Relaxed point defects in MgGeO3 (R-3)

Each is one defect in a periodic cell, named by the atoms that it adds and removes. Nearby atoms may have rearranged, and its site needn't be the most stable one. Unless it was free, the lattice is the bulk crystal's, which may come from another functional.

Ge in place of one O atom (Ge17Mg16O47, charge -1, atomic moments summing to 0.6 μB), loosely relaxed in r2SCAN:
80
Lattice="-4.9427 -8.561 0 -9.8854 0 0 -4.9427 -2.8537 -9.1665" pbc="T T T"
Mg -14.793 -8.556 -8.803
Mg -9.894 -8.493 -8.838
Mg -12.362 -4.236 -8.777
Mg -7.391 -4.236 -8.813
O -8.899 -9.977 -8.136
O -11.391 -2.619 -8.068
O -13.772 -10.062 -7.975
O -16.601 -8.525 -7.977
O -9.058 -6.901 -7.954
O -6.455 -5.768 -7.963
O -14.205 -4.422 -8.019
O -9.202 -4.332 -7.971
O -6.548 -2.624 -7.954
O -11.667 -8.587 -7.918
O -14.001 -6.959 -7.929
O -11.396 -5.767 -7.904
Ge -4.888 -2.76 -7.158
Ge -9.833 -2.802 -7.085
Ge -12.382 -7.119 -7.034
Ge -7.411 -7.035 -7.045
Ge -17.186 -9.791 -6.771
Ge -12.331 -9.964 -6.667
Ge -9.859 -5.674 -6.723
Ge -14.851 -5.644 -6.673
O -15.444 -10.047 -5.888
O -13.009 -8.467 -5.781
O -8.09 -8.308 -5.828
O -15.807 -7.009 -5.806
O -13.237 -5.97 -5.768
O -8.255 -5.824 -5.811
O -10.424 -4.173 -5.796
O -8.341 -2.756 -5.824
O -10.782 -10.077 -5.731
O -10.874 -6.936 -5.743
O -5.724 -4.279 -5.746
Ge -13.095 -2.888 -5.629
Mg -14.816 -8.493 -4.925
Mg -9.861 -8.538 -4.919
Mg -12.016 -4.758 -4.858
Mg -7.471 -4.28 -4.903
Mg -9.87 -2.79 -4.275
Mg -12.393 -7.28 -4.191
Mg -7.41 -7.116 -4.246
Mg -5.105 -2.925 -4.167
O -6.451 -8.68 -3.37
O -11.372 -8.687 -3.316
O -14.188 -7.214 -3.342
O -9.21 -7.221 -3.338
O -11.546 -5.661 -3.251
O -6.608 -5.521 -3.32
O -8.956 -4.39 -3.333
O -3.994 -4.397 -3.271
O -6.837 -2.94 -3.331
O -4.118 -1.272 -3.317
O -9.041 -1.221 -3.347
O -11.581 -2.965 -3.222
Ge -9.88 -5.734 -2.418
Ge -4.962 -5.706 -2.435
Ge -7.434 -1.428 -2.419
Ge -2.464 -1.448 -2.448
Ge -14.845 -8.557 -2.105
Ge -9.875 -8.579 -2.085
Ge -12.373 -4.279 -2.067
Ge -7.443 -4.278 -2.084
O -13.197 -8.731 -1.217
O -8.234 -8.737 -1.207
O -10.518 -7.074 -1.19
O -5.638 -7.046 -1.236
O -13.344 -5.595 -1.183
O -8.385 -5.609 -1.19
O -10.726 -4.494 -1.182
O -5.806 -4.434 -1.19
O -8.098 -2.775 -1.192
O -3.136 -2.765 -1.186
O -10.858 -1.303 -1.197
O -5.925 -1.347 -1.207
Mg -12.358 -7.116 -0.359
Mg -7.401 -7.123 -0.315
Mg -9.902 -2.866 -0.322
Mg -4.943 -2.827 -0.325

Ge in place of one O atom (Ge17Mg16O47, charge -3, atomic moments summing to 0.7 μB), loosely relaxed in r2SCAN:
80
Lattice="-4.9427 -8.561 0 -9.8854 0 0 -4.9427 -2.8537 -9.1665" pbc="T T T"
Mg -7.396 -4.257 -9.042
Mg -9.905 -8.514 -8.86
Mg -14.786 -8.561 -8.819
Mg -12.368 -4.245 -8.782
O -8.896 -9.982 -8.119
O -11.393 -2.626 -8.08
O -13.786 -10.069 -7.983
O -16.59 -8.533 -7.977
O -9.057 -6.923 -7.969
O -6.455 -5.746 -7.984
O -14.176 -4.407 -7.974
O -9.188 -4.351 -8.007
O -6.544 -2.643 -7.961
O -11.684 -8.591 -7.949
O -13.995 -6.951 -7.942
O -11.391 -5.786 -7.933
Ge -7.397 -7.029 -7.07
Ge -9.837 -2.835 -7.107
Ge -4.886 -2.74 -7.093
Ge -12.376 -7.121 -7.047
Ge -17.182 -9.803 -6.775
Ge -9.855 -5.695 -6.756
Ge -12.357 -9.974 -6.708
Ge -14.829 -5.63 -6.682
O -15.423 -10.063 -5.899
O -13.038 -8.466 -5.816
O -8.089 -8.287 -5.842
O -15.787 -6.991 -5.841
O -10.858 -6.978 -5.785
O -13.198 -5.952 -5.776
O -8.245 -5.819 -5.835
O -10.421 -4.211 -5.837
O -8.344 -2.781 -5.844
O -10.84 -10.062 -5.748
O -5.711 -4.278 -5.734
Ge -13.071 -2.801 -5.502
Mg -9.889 -8.559 -4.892
Mg -14.83 -8.485 -4.915
Mg -7.462 -4.287 -4.919
Mg -11.999 -4.702 -4.762
Mg -7.435 -7.07 -4.268
Mg -9.811 -2.839 -4.294
Mg -12.414 -7.27 -4.238
Mg -5.143 -2.949 -4.151
O -6.362 -8.476 -3.446
O -9.222 -7.228 -3.352
O -8.916 -4.453 -3.358
O -9.071 -1.241 -3.368
O -11.504 -8.623 -3.26
O -14.14 -7.203 -3.331
O -6.582 -5.506 -3.342
O -3.983 -4.425 -3.286
O -11.375 -3.37 -3.289
O -6.882 -2.937 -3.341
O -4.49 -1.242 -3.318
O -11.555 -5.799 -3.232
Ge -2.564 -1.559 -2.985
Ge -9.893 -5.762 -2.43
Ge -4.942 -5.73 -2.448
Ge -7.479 -1.411 -2.415
Ge -14.909 -8.58 -2.113
Ge -7.446 -4.293 -2.095
Ge -9.917 -8.59 -2.038
Ge -12.344 -4.315 -2.04
O -13.247 -8.752 -1.195
O -8.313 -8.71 -1.197
O -10.531 -7.072 -1.159
O -5.642 -7.03 -1.229
O -13.347 -5.625 -1.173
O -8.373 -5.63 -1.201
O -5.805 -4.435 -1.207
O -3.15 -2.859 -1.207
O -8.123 -2.804 -1.201
O -6.002 -1.358 -1.159
O -10.81 -1.319 -1.205
O -10.698 -4.547 -1.138
Mg -7.421 -7.172 -0.357
Mg -12.375 -7.15 -0.379
Mg -4.931 -2.83 -0.37
Mg -9.918 -2.849 -0.342

Ge in place of one Mg atom (Ge17Mg15O48, charge +2), loosely relaxed in r2SCAN:
80
Lattice="-4.9427 -8.561 0 -9.8854 0 0 -4.9427 -2.8537 -9.1665" pbc="T T T"
Mg -14.824 -8.561 -8.81
Mg -9.892 -8.548 -8.821
Mg -12.337 -4.278 -8.821
Mg -7.416 -4.296 -8.821
O -9.037 -6.95 -7.956
O -11.381 -5.817 -7.956
O -9.227 -4.354 -7.956
O -13.855 -10.101 -7.946
O -8.909 -10.079 -7.922
O -11.675 -8.668 -7.909
O -16.642 -8.629 -7.946
O -13.975 -6.951 -7.946
O -6.422 -5.78 -7.909
O -14.154 -4.363 -7.921
O -11.549 -2.674 -7.909
O -6.583 -2.678 -7.921
Ge -4.939 -2.854 -7.116
Ge -12.343 -7.139 -7.048
Ge -7.411 -7.124 -7.048
Ge -9.89 -2.861 -7.049
Ge -17.283 -9.96 -6.689
Ge -12.384 -9.991 -6.689
Ge -14.807 -5.732 -6.689
Ge -9.883 -5.708 -6.714
O -15.668 -10.174 -5.795
O -13.009 -8.487 -5.794
O -8.076 -8.487 -5.795
O -15.798 -7.027 -5.794
O -10.864 -7.018 -5.806
O -13.191 -5.884 -5.795
O -8.258 -5.904 -5.806
O -10.526 -4.204 -5.806
O -8.38 -2.755 -5.795
O -10.675 -10.21 -5.733
O -5.587 -4.147 -5.732
O -13.383 -2.77 -5.732
Mg -14.825 -8.562 -4.926
Mg -9.886 -8.506 -4.937
Mg -12.303 -4.306 -4.937
Mg -7.456 -4.313 -4.938
Ge -4.938 -2.854 -4.315
Mg -12.365 -7.131 -4.243
Mg -7.407 -7.147 -4.243
Mg -9.872 -2.845 -4.243
O -11.371 -8.651 -3.365
O -6.444 -8.681 -3.366
O -14.175 -7.197 -3.366
O -9.226 -7.239 -3.358
O -11.536 -5.508 -3.358
O -6.588 -5.526 -3.364
O -8.883 -4.375 -3.359
O -4.06 -4.275 -3.444
O -11.685 -2.946 -3.364
O -6.609 -2.901 -3.447
O -4.146 -1.382 -3.445
O -9.026 -1.243 -3.366
Ge -9.881 -5.709 -2.468
Ge -4.965 -5.715 -2.47
Ge -7.402 -1.402 -2.471
Ge -2.449 -1.447 -2.47
Ge -14.825 -8.562 -2.114
Ge -9.924 -8.532 -2.097
Ge -12.307 -4.259 -2.096
Ge -7.415 -4.333 -2.096
O -8.271 -8.77 -1.291
O -13.337 -5.573 -1.29
O -8.037 -2.784 -1.291
O -13.19 -8.744 -1.216
O -5.6 -7.057 -1.215
O -10.563 -7.039 -1.217
O -8.39 -5.633 -1.216
O -10.693 -4.455 -1.217
O -5.776 -4.46 -1.237
O -3.131 -2.777 -1.236
O -10.856 -1.327 -1.215
O -5.91 -1.328 -1.237
Mg -7.419 -7.161 -0.345
Mg -12.371 -7.116 -0.345
Mg -4.939 -2.855 -0.343
Mg -9.856 -2.85 -0.345

One Mg vacancy (Ge38Mg37O114, charge -2), relaxed in r2SCAN:
189
Lattice="7.4141 9.9879 4.5833 12.3568 -1.4268 -4.5833 -4.9427 11.4147 -4.5833" pbc="T T T"
O 8.077 8.479 -7.981
O 5.776 10.168 -7.981
O 8.389 11.316 -7.981
Ge 7.414 9.988 -6.973
Ge 7.419 7.136 -6.735
Ge 4.941 11.409 -6.735
Ge 9.881 11.419 -6.735
O 6.747 8.593 -5.898
O 8.955 10.108 -5.897
O 6.539 11.263 -5.897
O 9.221 4.354 -5.801
O 6.451 5.798 -5.825
O 11.382 5.8 -5.799
O 4.137 6.986 -5.804
O 9.049 6.95 -5.814
O 1.803 8.645 -5.799
O 11.652 8.651 -5.804
O 3.966 10.091 -5.814
O 1.632 11.24 -5.801
O 11.524 11.249 -5.826
O 4.266 12.917 -5.826
O 9.227 12.923 -5.814
O 6.453 14.326 -5.804
O 11.39 14.369 -5.801
O 9.057 15.518 -5.799
Mg 7.411 4.287 -4.918
Mg 12.351 4.28 -4.905
Mg 0.003 8.566 -4.905
Mg 9.715 8.647 -4.876
Mg 5.102 8.666 -4.876
Mg 7.425 12.651 -4.876
Mg 2.479 12.841 -4.918
Mg 12.352 12.835 -4.918
Mg 9.888 17.117 -4.905
Mg 12.346 1.414 -4.231
Mg 4.943 5.742 -4.249
Mg 9.881 5.734 -4.236
Mg -2.477 10.003 -4.231
Mg 2.497 9.979 -4.236
Mg 12.327 9.971 -4.249
Mg 4.972 14.251 -4.249
Mg 9.865 14.251 -4.236
Mg 12.373 18.546 -4.231
O 8.368 -0.102 -3.375
O 10.513 1.368 -3.412
O 8.241 3.036 -3.359
O 13.191 3.031 -3.36
O 5.906 4.188 -3.363
O 3.131 5.629 -3.351
O 8.072 5.619 -3.353
O -1.499 8.463 -3.36
O 13.331 8.458 -3.351
O -1.6 11.614 -3.412
O 3.302 11.603 -3.353
O 13.191 11.582 -3.363
O 0.98 12.748 -3.359
O 10.869 12.742 -3.353
O -1.801 14.206 -3.375
O 3.145 14.193 -3.363
O 13.021 14.18 -3.359
O 5.78 15.877 -3.351
O 15.675 15.859 -3.375
O 13.33 16.981 -3.412
O 10.55 18.469 -3.36
O 10.855 4.187 -3.347
O 13.027 5.616 -3.343
O 0.821 7.312 -3.343
O 5.774 7.309 -3.34
O 10.746 7.296 -3.346
O 3.417 8.448 -3.346
O 8.433 8.401 -3.312
O 0.67 9.908 -3.347
O 5.53 9.899 -3.312
O 10.555 9.907 -3.34
O 8.279 11.664 -3.312
O 5.914 12.748 -3.34
O 8.079 14.219 -3.345
O 10.717 15.868 -3.347
O 8.393 17.035 -3.343
Ge 9.884 2.846 -2.467
Ge 4.944 2.86 -2.47
Ge 14.825 2.851 -2.459
Ge -2.472 7.138 -2.459
Ge 2.463 7.141 -2.458
Ge 12.355 7.124 -2.458
Ge 7.415 7.159 -2.471
Ge -0.005 11.42 -2.467
Ge 4.963 11.401 -2.471
Ge 9.864 11.404 -2.471
Ge 14.822 11.413 -2.47
Ge 2.476 15.691 -2.47
Ge 7.424 15.699 -2.458
Ge 12.364 15.697 -2.467
Ge 9.889 19.975 -2.459
Ge 4.944 0.002 -2.112
Ge 2.47 4.285 -2.109
Ge 7.417 4.29 -2.114
Ge 12.354 4.258 -2.093
Ge 9.868 8.543 -2.106
Ge -0.018 8.574 -2.093
Ge 4.936 8.585 -2.106
Ge 14.825 8.558 -2.109
Ge 2.478 12.834 -2.114
Ge 7.438 12.835 -2.106
Ge 12.347 12.84 -2.114
Ge 17.297 12.841 -2.112
Ge 0.001 17.12 -2.112
Ge 4.947 17.121 -2.109
Ge 9.906 17.131 -2.093
O 4.278 1.513 -1.227
O 1.497 2.958 -1.222
O 6.442 2.955 -1.223
O -0.836 4.104 -1.221
O 4.108 4.107 -1.218
O 9.054 4.096 -1.216
O 1.803 5.787 -1.211
O 6.749 5.781 -1.215
O 11.703 5.769 -1.199
O 16.635 5.785 -1.221
O 3.959 7.24 -1.208
O 8.916 7.215 -1.168
O 13.858 7.23 -1.211
O 1.616 8.383 -1.199
O 6.565 8.367 -1.192
O 11.521 8.369 -1.208
O 16.461 8.379 -1.222
O 4.261 10.074 -1.168
O 9.242 10.063 -1.192
O 14.16 10.065 -1.218
O 1.491 11.513 -1.216
O 6.435 11.533 -1.192
O 11.39 11.515 -1.215
O 16.321 11.509 -1.227
O 4.103 12.667 -1.215
O 9.065 12.675 -1.168
O 13.991 12.663 -1.223
O 1.809 14.346 -1.223
O 6.762 14.354 -1.208
O 11.697 14.354 -1.216
O 3.975 15.791 -1.218
O 8.923 15.812 -1.199
O 1.643 16.941 -1.227
O 6.581 16.948 -1.211
O 4.284 18.627 -1.222
O 6.443 20.075 -1.221
Mg 7.414 9.988 -0.377
Mg 2.463 1.429 -0.343
Mg 4.944 5.717 -0.342
Mg 9.888 5.698 -0.328
Mg 2.462 9.99 -0.328
Mg 12.347 9.984 -0.342
Mg 17.301 9.979 -0.343
Mg 4.951 14.262 -0.342
Mg 9.892 14.275 -0.328
Mg 2.478 18.555 -0.343
Mg 4.947 2.853 0.337
Mg 2.469 7.132 0.346
Mg 7.419 7.134 0.331
Mg 12.36 7.133 0.346
Mg 4.94 11.41 0.331
Mg 9.883 11.42 0.331
Mg 14.827 11.419 0.337
Mg 2.468 15.692 0.337
Mg 7.413 15.698 0.346
O 5.781 4.457 1.222
O 3.444 5.607 1.228
O 8.388 5.608 1.231
O 5.607 7.051 1.226
O 10.557 7.054 1.234
O 3.301 8.733 1.234
O 8.251 8.739 1.224
O 13.193 8.741 1.228
O 5.914 9.888 1.224
O 10.861 9.891 1.226
O 3.134 11.334 1.231
O 8.077 11.337 1.224
O 13.02 11.339 1.222
O 5.774 13.021 1.226
O 10.72 13.021 1.231
O 3.441 14.167 1.222
O 8.383 14.177 1.233
O 5.605 15.616 1.228
Ge 4.943 8.561 2.116
Ge 9.886 8.561 2.116
Ge 7.414 12.842 2.116
Ge 7.414 9.988 2.46
O 6.441 8.657 3.35
O 9.053 9.811 3.35
O 6.748 11.496 3.35
